Relaxed surfaces of Sc5AsTe5 (C2/m)

Miller indices refer to the conventional cell with roughly a = 12.9 Å, b = 5.8 Å, c = 8.2 Å, beta = 108.8°. A slab's termination, or an adsorbate's site, needn't be the most stable one. Unless it was free, the lattice is the bulk crystal's, which may come from another functional.

A (010) slab with C added as an adsorbate (3 As, 1 C, 15 Sc and 15 Te atoms), relaxed in RPBE with the first 22 atoms held:
34
Lattice="8.2679 0 0 -4.0911 12.3979 0 0 0 20.7755" pbc="T T F"
Te 4.134 0 5.515
Te 4.077 4.019 6.09
Te 0.034 4.075 6.064
Te 4.142 8.323 6.064
Te 0.1 8.379 6.09
As 0 0 6.222
Sc 1.974 1.917 6.329
Sc 2.203 10.481 6.329
Sc 6.325 1.936 6.35
Sc -2.148 10.461 6.35
Sc 2.088 6.199 6.514
Sc 0 0 9.138
Te 2.17 1.995 9.138
Te 6.168 2.097 9.138
Sc 0.104 4.226 9.138
Sc 4.069 4.294 9.138
Te -2.046 6.199 9.138
As 2.088 6.199 9.138
Sc 0.107 8.103 9.138
Sc 4.073 8.172 9.138
Te -1.991 10.301 9.138
Te 2.006 10.403 9.138
Sc 2.179 6.258 11.773
Sc -1.956 10.559 11.946
As -4.075 12.377 11.932
Sc 2.435 1.467 12.015
Sc 6.52 2.036 12.004
Sc 1.541 10.844 12.028
Te 4.164 3.981 12.116
Te 3.942 8.544 12.124
C -0.381 12.033 12.144
Te 0.317 3.969 12.162
Te 0.016 8.321 12.181
Te 4.738 0.5 13.922

A (010) slab with C added as an adsorbate (3 As, 1 C, 15 Sc and 15 Te atoms), relaxed in RPBE with the first 22 atoms held:
34
Lattice="8.2679 0 0 -4.0911 12.3979 0 0 0 20.7755" pbc="T T F"
Te 4.134 0 5.515
Te 4.077 4.019 6.09
Te 0.034 4.075 6.064
Te 4.142 8.323 6.064
Te 0.1 8.379 6.09
As 0 0 6.222
Sc 1.974 1.917 6.329
Sc 2.203 10.481 6.329
Sc 6.325 1.936 6.35
Sc -2.148 10.461 6.35
Sc 2.088 6.199 6.514
Sc 0 0 9.138
Te 2.17 1.995 9.138
Te 6.168 2.097 9.138
Sc 0.104 4.226 9.138
Sc 4.069 4.294 9.138
Te -2.046 6.199 9.138
As 2.088 6.199 9.138
Sc 0.107 8.103 9.138
Sc 4.073 8.172 9.138
Te -1.991 10.301 9.138
Te 2.006 10.403 9.138
C 0.417 6.141 10.129
Sc 1.604 6.201 11.853
Sc -2.271 10.467 11.944
Sc 1.905 1.898 11.983
Sc 6.186 1.926 11.955
Sc 2.116 10.508 11.975
As 4.087 12.392 12.022
Te 3.939 4.049 12.125
Te 4.005 8.321 12.185
Te -0.028 8.576 12.474
Te -0.086 3.861 12.632
Te 4.043 0.033 12.802

A (010) slab with C added as an adsorbate (3 As, 1 C, 15 Sc and 15 Te atoms), relaxed in RPBE with the first 22 atoms held:
34
Lattice="8.2679 0 0 -4.0911 12.3979 0 0 0 20.7755" pbc="T T F"
Te 4.134 0 5.515
Te 4.077 4.019 6.09
Te 0.034 4.075 6.064
Te 4.142 8.323 6.064
Te 0.1 8.379 6.09
As 0 0 6.222
Sc 1.974 1.917 6.329
Sc 2.203 10.481 6.329
Sc 6.325 1.936 6.35
Sc -2.148 10.461 6.35
Sc 2.088 6.199 6.514
Sc 0 0 9.138
Te 2.17 1.995 9.138
Te 6.168 2.097 9.138
Sc 0.104 4.226 9.138
Sc 4.069 4.294 9.138
Te -2.046 6.199 9.138
As 2.088 6.199 9.138
Sc 0.107 8.103 9.138
Sc 4.073 8.172 9.138
Te -1.991 10.301 9.138
Te 2.006 10.403 9.138
Sc 2.063 6.176 11.775
As -3.898 12.383 11.842
Sc 2.016 2 11.978
Sc -2.099 10.359 11.957
Sc 6.281 1.758 12.126
Sc 2.183 10.616 12.139
Te 0.006 4.076 12.185
Te 4.091 4.069 12.16
Te 0.091 8.345 12.174
Te 4.105 8.313 12.179
C 6.857 0.004 13.014
Te -0.272 12.374 12.988

A (010) slab with C added as an adsorbate (3 As, 1 C, 15 Sc and 15 Te atoms), relaxed in RPBE with the first 22 atoms held:
34
Lattice="8.2679 0 0 -4.0911 12.3979 0 0 0 20.7755" pbc="T T F"
Te 4.134 0 5.515
Te 4.077 4.019 6.09
Te 0.034 4.075 6.064
Te 4.142 8.323 6.064
Te 0.1 8.379 6.09
As 0 0 6.222
Sc 1.974 1.917 6.329
Sc 2.203 10.481 6.329
Sc 6.325 1.936 6.35
Sc -2.148 10.461 6.35
Sc 2.088 6.199 6.514
Sc 0 0 9.138
Te 2.17 1.995 9.138
Te 6.168 2.097 9.138
Sc 0.104 4.226 9.138
Sc 4.069 4.294 9.138
Te -2.046 6.199 9.138
As 2.088 6.199 9.138
Sc 0.107 8.103 9.138
Sc 4.073 8.172 9.138
Te -1.991 10.301 9.138
Te 2.006 10.403 9.138
C 4.175 12.395 11.344
Sc 2.087 6.196 11.773
Sc 6.605 1.633 11.915
Sc 1.721 1.694 11.95
Sc 2.454 10.699 11.949
Sc -2.428 10.758 11.915
Te 3.937 3.922 12.072
Te -0.031 4.047 12.14
Te 4.206 8.345 12.14
Te 0.237 8.472 12.073
Te 0.042 12.396 12.585
As 4.177 12.394 13.369

A (010) slab with O added as an adsorbate (3 As, 1 O, 15 Sc and 15 Te atoms), relaxed in RPBE with the first 22 atoms held:
34
Lattice="8.2679 0 0 -4.0911 12.3979 0 0 0 20.7755" pbc="T T F"
Te 4.134 0 5.515
Te 4.077 4.019 6.09
Te 0.034 4.075 6.064
Te 4.142 8.323 6.064
Te 0.1 8.379 6.09
As 0 0 6.222
Sc 1.974 1.917 6.329
Sc 2.203 10.481 6.329
Sc 6.325 1.936 6.35
Sc -2.148 10.461 6.35
Sc 2.088 6.199 6.514
Sc 0 0 9.138
Te 2.17 1.995 9.138
Te 6.168 2.097 9.138
Sc 0.104 4.226 9.138
Sc 4.069 4.294 9.138
Te -2.046 6.199 9.138
As 2.088 6.199 9.138
Sc 0.107 8.103 9.138
Sc 4.073 8.172 9.138
Te -1.991 10.301 9.138
Te 2.006 10.403 9.138
O -0.759 11.868 11.697
Sc 2.193 6.286 11.768
As 0.023 0.039 11.943
Sc -2.251 10.456 11.874
Sc 1.116 11.264 11.986
Sc 2.613 1.346 12.072
Sc 6.627 2.175 12.051
Te 4.145 3.992 12.056
Te 4.11 8.313 12.104
Te 0.362 4.078 12.171
Te 0.088 8.523 12.217
Te 4.955 0.862 14.03

A (010) slab with O added as an adsorbate (3 As, 1 O, 15 Sc and 15 Te atoms), relaxed in RPBE with the first 22 atoms held:
34
Lattice="8.2679 0 0 -4.0911 12.3979 0 0 0 20.7755" pbc="T T F"
Te 4.134 0 5.515
Te 4.077 4.019 6.09
Te 0.034 4.075 6.064
Te 4.142 8.323 6.064
Te 0.1 8.379 6.09
As 0 0 6.222
Sc 1.974 1.917 6.329
Sc 2.203 10.481 6.329
Sc 6.325 1.936 6.35
Sc -2.148 10.461 6.35
Sc 2.088 6.199 6.514
Sc 0 0 9.138
Te 2.17 1.995 9.138
Te 6.168 2.097 9.138
Sc 0.104 4.226 9.138
Sc 4.069 4.294 9.138
Te -2.046 6.199 9.138
As 2.088 6.199 9.138
Sc 0.107 8.103 9.138
Sc 4.073 8.172 9.138
Te -1.991 10.301 9.138
Te 2.006 10.403 9.138
Sc 2.166 6.147 11.782
As 4.236 12.202 11.858
Te -0.067 4.224 11.997
Sc -1.996 10.388 11.957
Sc 2.141 10.44 11.977
Te 3.958 3.922 12.24
Te 0.112 8.301 12.176
Te 4.159 8.338 12.216
Sc 1.685 1.909 12.768
Sc 6.899 1.797 13.009
Te 0.099 12.315 13.077
O 0.208 1.86 14.038

A (010) slab with O added as an adsorbate (3 As, 1 O, 15 Sc and 15 Te atoms), relaxed in RPBE with the first 22 atoms held:
34
Lattice="8.2679 0 0 -4.0911 12.3979 0 0 0 20.7755" pbc="T T F"
Te 4.134 0 5.515
Te 4.077 4.019 6.09
Te 0.034 4.075 6.064
Te 4.142 8.323 6.064
Te 0.1 8.379 6.09
As 0 0 6.222
Sc 1.974 1.917 6.329
Sc 2.203 10.481 6.329
Sc 6.325 1.936 6.35
Sc -2.148 10.461 6.35
Sc 2.088 6.199 6.514
Sc 0 0 9.138
Te 2.17 1.995 9.138
Te 6.168 2.097 9.138
Sc 0.104 4.226 9.138
Sc 4.069 4.294 9.138
Te -2.046 6.199 9.138
As 2.088 6.199 9.138
Sc 0.107 8.103 9.138
Sc 4.073 8.172 9.138
Te -1.991 10.301 9.138
Te 2.006 10.403 9.138
O 0.542 4.234 11.139
Sc 1.649 5.821 11.659
Sc -2.249 10.397 11.937
As 4.059 12.291 11.89
Sc 1.16 2.513 11.982
Sc 2.134 10.346 11.978
Sc 5.972 1.662 12.209
Te 3.789 3.905 12.22
Te 0.017 8.239 12.152
Te 4.083 8.241 12.177
Te -0.027 12.078 12.97
Te -0.66 2.838 14.103

A (010) slab (3 As, 15 Sc and 15 Te atoms), relaxed in RPBE with the first 22 atoms held:
33
Lattice="8.2679 0 0 -4.0911 12.3979 0 0 0 20.7755" pbc="T T F"
Te 4.134 0 5.515
Te 4.077 4.019 6.09
Te 0.034 4.075 6.064
Te 4.142 8.323 6.064
Te 0.1 8.379 6.09
As 0 0 6.222
Sc 1.974 1.917 6.329
Sc 2.203 10.481 6.329
Sc 6.325 1.936 6.35
Sc -2.148 10.461 6.35
Sc 2.088 6.199 6.514
Sc 0 0 9.138
Te 2.17 1.995 9.138
Te 6.168 2.097 9.138
Sc 0.104 4.226 9.138
Sc 4.069 4.294 9.138
Te -2.046 6.199 9.138
As 2.088 6.199 9.138
Sc 0.107 8.103 9.138
Sc 4.073 8.172 9.138
Te -1.991 10.301 9.138
Te 2.006 10.403 9.138
Sc 2.089 6.199 11.762
Sc 1.974 1.915 11.947
Sc 6.325 1.934 11.925
Sc -2.148 10.463 11.925
Sc 2.204 10.483 11.947
As 0.001 0 12.053
Te 4.077 4.019 12.184
Te 0.034 4.074 12.211
Te 4.143 8.324 12.211
Te 0.101 8.38 12.184
Te 4.134 0 12.763

A (010) slab with N added as an adsorbate (3 As, 1 N, 15 Sc and 15 Te atoms), relaxed in RPBE with the first 22 atoms held:
34
Lattice="8.2679 0 0 -4.0911 12.3979 0 0 0 20.7755" pbc="T T F"
Te 4.134 0 5.515
Te 4.077 4.019 6.09
Te 0.034 4.075 6.064
Te 4.142 8.323 6.064
Te 0.1 8.379 6.09
As 0 0 6.222
Sc 1.974 1.917 6.329
Sc 2.203 10.481 6.329
Sc 6.325 1.936 6.35
Sc -2.148 10.461 6.35
Sc 2.088 6.199 6.514
Sc 0 0 9.138
Te 2.17 1.995 9.138
Te 6.168 2.097 9.138
Sc 0.104 4.226 9.138
Sc 4.069 4.294 9.138
Te -2.046 6.199 9.138
As 2.088 6.199 9.138
Sc 0.107 8.103 9.138
Sc 4.073 8.172 9.138
Te -1.991 10.301 9.138
Te 2.006 10.403 9.138
Sc 2.131 6.25 11.764
Sc 6.43 2.123 11.916
Sc 2.31 10.306 11.93
As 8.142 0.006 11.953
Sc 2.06 1.671 12.047
Sc -2.08 10.719 12.021
Te 4.062 3.944 12.177
Te 0.147 4.111 12.212
Te 4.268 8.254 12.207
Te 0.101 8.415 12.184
N -1.158 12.367 12.668
Te 4.927 0.022 13.355

A (010) slab with N added as an adsorbate (3 As, 1 N, 15 Sc and 15 Te atoms), relaxed in RPBE with the first 22 atoms held:
34
Lattice="8.2679 0 0 -4.0911 12.3979 0 0 0 20.7755" pbc="T T F"
Te 4.134 0 5.515
Te 4.077 4.019 6.09
Te 0.034 4.075 6.064
Te 4.142 8.323 6.064
Te 0.1 8.379 6.09
As 0 0 6.222
Sc 1.974 1.917 6.329
Sc 2.203 10.481 6.329
Sc 6.325 1.936 6.35
Sc -2.148 10.461 6.35
Sc 2.088 6.199 6.514
Sc 0 0 9.138
Te 2.17 1.995 9.138
Te 6.168 2.097 9.138
Sc 0.104 4.226 9.138
Sc 4.069 4.294 9.138
Te -2.046 6.199 9.138
As 2.088 6.199 9.138
Sc 0.107 8.103 9.138
Sc 4.073 8.172 9.138
Te -1.991 10.301 9.138
Te 2.006 10.403 9.138
Sc 2.068 6.145 11.767
Sc 2.06 2.08 11.947
Sc -2.067 10.265 11.932
As -3.822 12.378 11.897
Sc 6.301 1.721 12.059
Sc 2.194 10.656 12.083
Te -0.016 4.058 12.211
Te 4.139 4.083 12.195
Te 4.073 8.332 12.206
Te 0.142 8.353 12.205
N 6.863 0.009 12.875
Te -0.273 12.372 12.876
